Relaxed structures: R-3m RbTmO2(0001) on P42/mnm GeO2(100)

8 cells of RbTmO2(0001) on 6 of GeO2(100), with [1-100] along [001]; the film is strained by −2.4% and −3.0% in the plane and +1.5% along its normal. The learned potential PET-MAD placed the film on the substrate, for up to three pairs of terminations. DFT then relaxed up to 6 Å on each side of the interface, with the rest of the substrate held and the rest of the film rigid, and the same atoms of each slab alone.

The interface (48 Ge, 144 O, 24 Rb and 24 Tm atoms), relaxed in r2SCAN+rVV10:
240
Lattice="5.7505 0 0 0 13.1987 0 0 0 53.76" pbc="T T F"
O 2.874 1.603 7.168
O 5.75 1.603 7.168
O 2.874 6.002 7.168
O 5.75 6.002 7.168
O 2.874 10.402 7.168
O 5.75 10.402 7.168
Ge 1.437 2.125 8.14
Ge 4.312 2.125 8.14
Ge 1.437 6.524 8.14
Ge 4.312 6.524 8.14
Ge 1.437 10.924 8.14
Ge 4.312 10.924 8.14
O 0 3.203 8.911
O 2.875 3.203 8.911
O 0 7.603 8.911
O 2.875 7.603 8.911
O 0 12.002 8.911
O 2.875 12.002 8.911
O 1.438 0.923 9.525
O 4.313 0.923 9.525
O 1.438 5.323 9.525
O 4.313 5.323 9.525
O 1.438 9.722 9.525
O 4.313 9.722 9.525
Ge 0 0.002 10.339
Ge 2.875 0.002 10.339
Ge 0 4.402 10.339
Ge 2.875 4.402 10.339
Ge 0 8.802 10.339
Ge 2.875 8.802 10.339
O 1.438 3.545 11.183
O 4.313 3.545 11.183
O 1.438 7.944 11.183
O 4.313 7.944 11.183
O 1.438 12.344 11.183
O 4.313 12.344 11.183
O 0 1.345 11.69
O 2.875 1.345 11.69
O 0 5.744 11.69
O 2.875 5.744 11.69
O 0 10.144 11.69
O 2.875 10.144 11.69
Ge 1.438 2.2 12.541
Ge 4.313 2.2 12.541
Ge 1.438 6.599 12.541
Ge 4.313 6.599 12.541
Ge 1.438 10.999 12.541
Ge 4.313 10.999 12.541
O 0 3.055 13.397
O 2.875 3.055 13.397
O 0 7.455 13.397
O 2.875 7.455 13.397
O 0 11.855 13.397
O 2.875 11.855 13.397
O 1.438 0.856 13.886
O 4.313 0.856 13.886
O 1.438 5.255 13.886
O 4.313 5.255 13.886
O 1.438 9.655 13.886
O 4.313 9.655 13.886
Ge 0 0 14.741
Ge 2.875 0 14.741
Ge 0 4.4 14.741
Ge 2.875 4.4 14.741
Ge 0 8.799 14.741
Ge 2.875 8.799 14.741
O 1.438 3.544 15.597
O 4.313 3.544 15.597
O 1.438 7.943 15.597
O 4.313 7.943 15.597
O 1.438 12.343 15.597
O 4.313 12.343 15.597
O 0 1.344 16.085
O 2.875 1.344 16.085
O 0 5.744 16.085
O 2.875 5.744 16.085
O 0 10.143 16.085
O 2.875 10.143 16.085
Ge 1.438 2.2 16.941
Ge 4.313 2.2 16.941
Ge 1.438 6.599 16.941
Ge 4.313 6.599 16.941
Ge 1.438 10.999 16.941
Ge 4.313 10.999 16.941
O 0 3.055 17.797
O 2.875 3.055 17.797
O 0 7.455 17.797
O 2.875 7.455 17.797
O 0 11.855 17.797
O 2.875 11.855 17.797
O 1.438 0.856 18.285
O 4.313 0.856 18.285
O 1.438 5.255 18.285
O 4.313 5.255 18.285
O 1.438 9.655 18.285
O 4.313 9.655 18.285
Ge 0 0 19.141
Ge 2.875 0 19.141
Ge 0 4.4 19.141
Ge 2.875 4.4 19.141
Ge 0 8.799 19.141
Ge 2.875 8.799 19.141
O 1.439 3.547 20.007
O 4.313 3.547 20.007
O 1.438 7.945 20.005
O 4.312 7.945 20.005
O 1.438 12.343 20.005
O 4.312 12.344 20.004
O 0.004 1.335 20.52
O 2.879 1.341 20.517
O 0 5.739 20.516
O 2.875 5.744 20.515
O 0.004 10.134 20.517
O 2.879 10.14 20.513
Ge 1.443 2.203 21.348
Ge 4.315 2.202 21.347
Ge 1.44 6.606 21.346
Ge 4.312 6.606 21.346
Ge 1.443 11 21.345
Ge 4.315 11.001 21.345
O 0.003 3.11 22.191
O 2.88 3.113 22.201
O 0.001 7.514 22.19
O 2.876 7.516 22.203
O 0.004 11.908 22.183
O 2.88 11.911 22.195
O 1.443 0.999 22.794
O 4.314 0.995 22.789
O 1.442 5.398 22.786
O 4.314 5.401 22.787
O 1.442 9.797 22.791
O 4.315 9.798 22.791
Ge 0.004 4.346 23.527
Ge 0.003 8.743 23.531
Ge 0.004 13.135 23.524
Ge 2.88 4.332 23.564
Ge 2.879 8.73 23.571
Ge 2.881 13.121 23.565
O 1.429 3.835 24.57
O 4.33 3.832 24.569
O 1.425 8.231 24.579
O 4.334 8.23 24.578
O 1.428 12.606 24.561
O 4.334 12.614 24.565
Rb 0.098 6.644 27.147
Rb 0.079 0.031 27.224
Rb 0.045 3.323 27.204
Rb 0.05 9.943 27.177
O 1.084 4.981 29.145
O 1.083 8.286 29.135
O 1.082 1.681 29.17
O 4.063 3.328 29.249
O 4.072 6.632 29.218
O 4.07 9.938 29.229
O 1.081 11.584 29.155
O 4.065 0.035 29.251
Tm 2.112 0.033 30.237
Tm 2.111 3.335 30.23
Tm 2.116 6.634 30.212
Tm 2.114 9.931 30.218
Tm 4.974 4.986 30.349
Tm 4.975 8.281 30.342
Tm 4.972 1.684 30.37
Tm 4.973 11.58 30.362
O 3.033 4.991 31.448
O 3.035 8.281 31.441
O 0.215 0.03 31.51
O 3.029 1.684 31.464
O 0.215 3.34 31.505
O 0.22 6.636 31.49
O 0.218 9.927 31.496
O 3.031 11.576 31.456
Rb 4.028 0.034 33.568
Rb 1.153 1.684 33.568
Rb 4.028 3.333 33.568
Rb 1.153 4.983 33.568
Rb 4.028 6.633 33.568
Rb 1.153 8.283 33.568
Rb 4.028 9.933 33.568
Rb 1.153 11.583 33.568
O 2.109 0.035 35.685
O 4.984 1.685 35.685
O 2.109 3.334 35.685
O 4.984 4.984 35.685
O 2.109 6.634 35.685
O 4.984 8.284 35.685
O 2.109 9.934 35.685
O 4.984 11.584 35.685
Tm 0.194 0.034 36.847
Tm 3.069 1.684 36.847
Tm 0.194 3.334 36.847
Tm 3.069 4.984 36.847
Tm 0.194 6.634 36.847
Tm 3.069 8.283 36.847
Tm 0.194 9.933 36.847
Tm 3.069 11.583 36.847
O 4.03 0.034 38.01
O 1.155 1.684 38.01
O 4.03 3.334 38.01
O 1.155 4.984 38.01
O 4.03 6.634 38.01
O 1.155 8.284 38.01
O 4.03 9.933 38.01
O 1.155 11.583 38.01
Rb 2.111 0.034 40.125
Rb 4.986 1.684 40.125
Rb 2.111 3.333 40.125
Rb 4.986 4.983 40.125
Rb 2.111 6.633 40.125
Rb 4.986 8.283 40.125
Rb 2.111 9.933 40.125
Rb 4.986 11.583 40.125
O 0.163 0.034 42.186
O 3.105 1.683 42.233
O 0.163 3.333 42.186
O 3.105 4.983 42.233
O 0.163 6.633 42.186
O 3.105 8.283 42.233
O 0.163 9.933 42.186
O 3.105 11.582 42.233
Tm 1.166 1.683 43.361
Tm 1.166 4.982 43.361
Tm 1.166 8.282 43.361
Tm 1.166 11.582 43.361
Tm 4.023 0.033 43.505
Tm 4.023 3.333 43.505
Tm 4.023 6.633 43.505
Tm 4.023 9.932 43.505
O 2.068 0.034 44.557
O 5.055 1.683 44.646
O 2.068 3.333 44.557
O 5.055 4.983 44.646
O 2.068 6.633 44.557
O 5.055 8.283 44.646
O 2.068 9.933 44.557
O 5.055 11.582 44.646
Rb 0.322 0.033 46.513
Rb 0.322 3.333 46.513
Rb 0.322 6.633 46.513
Rb 0.322 9.932 46.513

The strained slab of R-3m RbTmO2(0001) alone (48 O, 24 Rb and 24 Tm atoms), relaxed in r2SCAN+rVV10:
96
Lattice="5.7505 0 0 0 13.1987 0 0 0 33.6" pbc="T T F"
Rb 0.057 0.029 7.275
Rb 0.061 3.329 7.274
Rb 0.06 6.629 7.274
Rb 0.064 9.929 7.275
O 1.087 1.681 9.066
O 1.087 4.981 9.066
O 1.087 8.28 9.066
O 1.087 11.58 9.067
O 4.077 0.031 9.163
O 4.077 3.331 9.162
O 4.077 6.631 9.162
O 4.077 9.931 9.162
Tm 2.128 0.031 10.184
Tm 2.128 3.331 10.184
Tm 2.128 6.631 10.184
Tm 2.128 9.93 10.184
Tm 4.978 1.681 10.328
Tm 4.978 4.981 10.327
Tm 4.978 8.281 10.327
Tm 4.978 11.58 10.328
O 0.23 0.031 11.434
O 3.038 1.681 11.386
O 0.23 3.331 11.434
O 3.038 4.981 11.385
O 0.23 6.631 11.434
O 3.038 8.281 11.386
O 0.23 9.93 11.434
O 3.038 11.58 11.386
Rb 4.036 0.031 13.524
Rb 1.161 1.681 13.524
Rb 4.036 3.33 13.524
Rb 1.161 4.98 13.524
Rb 4.036 6.63 13.524
Rb 1.161 8.28 13.524
Rb 4.036 9.93 13.524
Rb 1.161 11.58 13.524
O 2.117 0.032 15.64
O 4.993 1.681 15.64
O 2.117 3.331 15.64
O 4.993 4.981 15.64
O 2.117 6.631 15.64
O 4.993 8.281 15.64
O 2.117 9.931 15.64
O 4.993 11.58 15.64
Tm 0.203 0.031 16.802
Tm 3.078 1.681 16.802
Tm 0.203 3.331 16.802
Tm 3.078 4.981 16.802
Tm 0.203 6.63 16.802
Tm 3.078 8.28 16.802
Tm 0.203 9.93 16.802
Tm 3.078 11.58 16.802
O 4.039 0.031 17.965
O 1.163 1.681 17.965
O 4.039 3.331 17.965
O 1.163 4.981 17.965
O 4.039 6.631 17.965
O 1.163 8.28 17.965
O 4.039 9.93 17.965
O 1.163 11.58 17.965
Rb 2.12 0.031 20.081
Rb 4.995 1.681 20.081
Rb 2.12 3.33 20.081
Rb 4.995 4.98 20.081
Rb 2.12 6.63 20.081
Rb 4.995 8.28 20.081
Rb 2.12 9.93 20.081
Rb 4.995 11.58 20.081
O 0.172 0.031 22.141
O 0.172 3.33 22.141
O 0.172 6.63 22.141
O 0.172 9.93 22.141
O 3.114 1.68 22.188
O 3.114 4.98 22.188
O 3.114 8.28 22.188
O 3.114 11.579 22.188
Tm 1.175 1.679 23.317
Tm 1.175 4.979 23.317
Tm 1.175 8.279 23.317
Tm 1.175 11.579 23.317
Tm 4.032 0.03 23.46
Tm 4.032 3.33 23.46
Tm 4.032 6.63 23.46
Tm 4.032 9.929 23.46
O 2.077 0.031 24.512
O 2.077 3.33 24.512
O 2.077 6.63 24.512
O 2.077 9.93 24.512
O 5.063 1.68 24.601
O 5.063 4.98 24.601
O 5.063 8.28 24.601
O 5.063 11.579 24.601
Rb 0.33 0.03 26.468
Rb 0.33 3.33 26.468
Rb 0.33 6.63 26.468
Rb 0.33 9.929 26.468
